Relaxed structures from a DFT study of SiCl adsorbed on Si-terminated C49-TiSi2(021) (axes a < c < b)

They can include metastable forms and reference structures, such as a clean host or a free molecule. Learned potentials proposed many of the starting structures, and made any amorphous part.

A slab (ClSi61Ti30), relaxed in rev-vdW-DF2 with the first 50 atoms held:
92
Lattice="11.7086 0 0 -1.6479 11.592 0 0 0 25" pbc="T T F"
Si 1.822 2.099 6
Si 10.859 4.418 6
Si 8.188 6.736 6
Si 5.517 9.055 6
Si 2.845 11.373 6
Si 8.806 2.053 6.371
Si 6.135 4.371 6.371
Si 3.464 6.689 6.371
Si 0.793 9.008 6.371
Si 9.83 11.326 6.371
Ti 7.108 0.096 7.026
Ti 4.437 2.414 7.026
Ti 1.766 4.732 7.026
Ti -0.906 7.051 7.026
Ti 8.132 9.369 7.026
Ti 11.299 2.226 7.299
Ti 8.627 4.544 7.299
Ti 5.956 6.863 7.299
Ti 3.285 9.181 7.299
Ti 0.614 11.499 7.299
Si 9.6 0.269 7.954
Si 6.929 2.587 7.954
Si 4.258 4.906 7.954
Si 1.586 7.224 7.954
Si -1.085 9.543 7.954
Si 4.876 0.222 8.325
Si 2.205 2.541 8.325
Si -0.466 4.859 8.325
Si 8.571 7.177 8.325
Si 5.9 9.496 8.325
Si 0.732 0.844 9.162
Si 9.77 3.162 9.162
Si 7.098 5.481 9.162
Si 4.427 7.799 9.162
Si 1.756 10.117 9.162
Si 7.717 0.797 9.533
Si 5.045 3.115 9.533
Si 2.374 5.434 9.533
Si -0.297 7.752 9.533
Si 8.74 10.07 9.533
Ti 3.347 1.158 10.188
Ti 0.676 3.477 10.188
Ti 9.713 5.795 10.188
Ti 7.042 8.114 10.188
Ti 4.371 10.432 10.188
Ti 10.209 0.97 10.46
Ti 7.538 3.289 10.46
Ti 4.866 5.607 10.46
Ti 2.195 7.926 10.46
Ti -0.476 10.244 10.46
Si 5.84 1.333 11.135
Si 3.168 3.65 11.133
Si 0.498 5.97 11.135
Si 9.561 8.283 11.103
Si 6.855 10.632 11.103
Si 1.146 1.321 11.524
Si 10.179 3.639 11.521
Si 7.493 5.923 11.498
Si 4.81 8.252 11.498
Si 2.17 10.59 11.521
Si 8.712 1.951 12.331
Si 6.032 4.248 12.33
Si 3.357 6.57 12.33
Si 0.705 8.899 12.331
Si 9.736 11.218 12.339
Si 7.625 8.785 12.627
Si 3.916 1.814 12.805
Si 1.244 4.133 12.805
Si 10.309 6.464 12.837
Si 4.948 11.116 12.837
Ti 5.912 6.812 13.331
Ti 11.237 2.161 13.36
Ti 8.579 4.489 13.384
Ti 3.237 9.126 13.384
Ti 0.558 11.429 13.36
Ti 10.146 8.999 13.543
Ti 7.482 11.311 13.543
Ti 6.454 2.038 13.612
Ti 3.783 4.359 13.607
Ti 1.109 6.677 13.612
Si 8.385 7.108 14.279
Si 5.857 9.302 14.279
Si 4.786 0.127 14.372
Si 2.124 2.447 14.367
Si -0.548 4.757 14.372
Si 8.866 2.131 14.653
Si 6.198 4.453 14.652
Si 3.537 6.763 14.652
Si 0.862 9.078 14.653
Si 9.925 11.437 14.697
Si 8.149 9.389 15.293
Cl 8.246 9.502 17.377

A slab (ClSi61Ti30), relaxed in rev-vdW-DF2 with the first 50 atoms held:
92
Lattice="11.7086 0 0 -1.6479 11.592 0 0 0 25" pbc="T T F"
Si 1.822 2.099 6
Si 10.859 4.418 6
Si 8.188 6.736 6
Si 5.517 9.055 6
Si 2.845 11.373 6
Si 8.806 2.053 6.371
Si 6.135 4.371 6.371
Si 3.464 6.689 6.371
Si 0.793 9.008 6.371
Si 9.83 11.326 6.371
Ti 7.108 0.096 7.026
Ti 4.437 2.414 7.026
Ti 1.766 4.732 7.026
Ti -0.906 7.051 7.026
Ti 8.132 9.369 7.026
Ti 11.299 2.226 7.299
Ti 8.627 4.544 7.299
Ti 5.956 6.863 7.299
Ti 3.285 9.181 7.299
Ti 0.614 11.499 7.299
Si 9.6 0.269 7.954
Si 6.929 2.587 7.954
Si 4.258 4.906 7.954
Si 1.586 7.224 7.954
Si -1.085 9.543 7.954
Si 4.876 0.222 8.325
Si 2.205 2.541 8.325
Si -0.466 4.859 8.325
Si 8.571 7.177 8.325
Si 5.9 9.496 8.325
Si 0.732 0.844 9.162
Si 9.77 3.162 9.162
Si 7.098 5.481 9.162
Si 4.427 7.799 9.162
Si 1.756 10.117 9.162
Si 7.717 0.797 9.533
Si 5.045 3.115 9.533
Si 2.374 5.434 9.533
Si -0.297 7.752 9.533
Si 8.74 10.07 9.533
Ti 3.347 1.158 10.188
Ti 0.676 3.477 10.188
Ti 9.713 5.795 10.188
Ti 7.042 8.114 10.188
Ti 4.371 10.432 10.188
Ti 10.209 0.97 10.46
Ti 7.538 3.289 10.46
Ti 4.866 5.607 10.46
Ti 2.195 7.926 10.46
Ti -0.476 10.244 10.46
Si 5.842 1.337 11.143
Si 3.174 3.657 11.129
Si 0.498 5.97 11.125
Si 9.536 8.288 11.127
Si 6.886 10.606 11.117
Si 1.145 1.323 11.508
Si 10.196 3.647 11.517
Si 7.518 5.968 11.516
Si 4.84 8.285 11.519
Si 2.157 10.586 11.518
Si 8.733 1.951 12.32
Si 6.045 4.28 12.317
Si 3.374 6.596 12.327
Si 9.741 11.219 12.321
Si 0.71 8.924 12.391
Si 3.918 1.851 12.795
Si 1.257 4.139 12.788
Si 10.294 6.457 12.787
Si 7.616 8.774 12.799
Si 5.016 11.071 12.755
Ti 11.264 2.165 13.342
Ti 8.587 4.496 13.334
Ti 5.904 6.814 13.342
Ti 3.253 9.148 13.38
Ti 0.546 11.482 13.365
Ti 6.503 2.093 13.586
Ti 3.786 4.377 13.62
Ti 1.113 6.652 13.571
Ti 10.133 8.986 13.573
Ti 7.502 11.317 13.611
Si 4.966 0.196 14.294
Si -0.545 4.752 14.34
Si 8.488 7.074 14.341
Si 2.105 2.471 14.355
Si 5.849 9.391 14.364
Si 8.906 2.146 14.636
Si 6.219 4.481 14.63
Si 3.516 6.789 14.648
Si 9.925 11.381 14.643
Si 0.811 8.946 14.757
Si 1.754 10.85 15.612
Cl 1.785 11.087 17.671
